Relaxed point defects in SrNd3Os4Si12 (Imm2)

Each is one defect in a periodic cell, named by the atoms that it adds and removes. Nearby atoms may have rearranged, and its site needn't be the most stable one. Unless it was free, the lattice is the bulk crystal's, which may come from another functional.

One Nd vacancy (Nd8Os12Si36Sr3), relaxed in r2SCAN:
59
Lattice="0 0 -9.9521 6.0148 9.0312 4.976 0 -18.0625 19.9042" pbc="T T T"
Sr 0 -0.006 -9.866
Si 1.527 1.518 -7.281
Si 2.87 3.01 -5.73
Nd 0 -2.978 -4.996
Os 2.997 3.01 -3.398
Si 1.497 -1.508 -2.37
Si 4.485 4.539 -2.357
Si 1.503 1.516 -2.346
Si 0 -3.018 -0.797
Si 3.01 0.007 -0.782
Nd 3 3.01 0.021
Sr 0 -6.021 0.059
Os 0 -9.031 1.569
Os 0 -3.011 1.569
Os 3.016 -0.001 1.559
Si 1.529 -7.549 2.62
Si 1.529 -4.492 2.62
Si 1.548 -1.545 2.619
Si 4.526 1.491 2.609
Si 4.526 4.53 2.609
Si 0 -12.165 4.226
Si 0 -6.021 4.19
Si 3.005 -3.018 4.194
Nd 0 -9.064 4.956
Nd 3.015 -6.021 4.997
Nd 3.007 0.012 4.977
Os 0 -6.021 6.528
Os 2.999 -3.01 6.535
Os 0 -12.059 6.555
Si 1.497 -10.533 7.582
Si 1.488 -7.541 7.585
Si 1.488 -4.501 7.585
Si 4.488 -4.529 7.648
Si 4.467 -1.465 7.595
Si 4.485 1.482 7.596
Si 0 -15.052 9.223
Si 0 -9.023 9.155
Si 3.145 -6.021 9.198
Sr 0 -12.036 10.039
Nd 3.008 -9.019 9.953
Nd 3.008 -3.022 9.953
Os 3.016 -12.041 11.511
Os 3.018 -6.021 11.53
Os 0 -15.052 11.565
Si 1.527 -13.56 12.624
Si 1.548 -10.497 12.571
Si 4.512 -7.515 12.583
Si 4.512 -4.527 12.583
Si 4.517 -1.502 12.558
Si 3.005 -9.024 14.146
Si 0 -17.939 14.178
Nd 3.007 -12.054 14.929
Os 0 -18.045 16.507
Os 2.999 -9.032 16.487
Si 4.467 -10.576 17.547
Si 1.503 -13.558 17.559
Si 4.488 -7.513 17.6
Si 3.01 -12.049 19.122
Si 4.517 -10.54 22.51
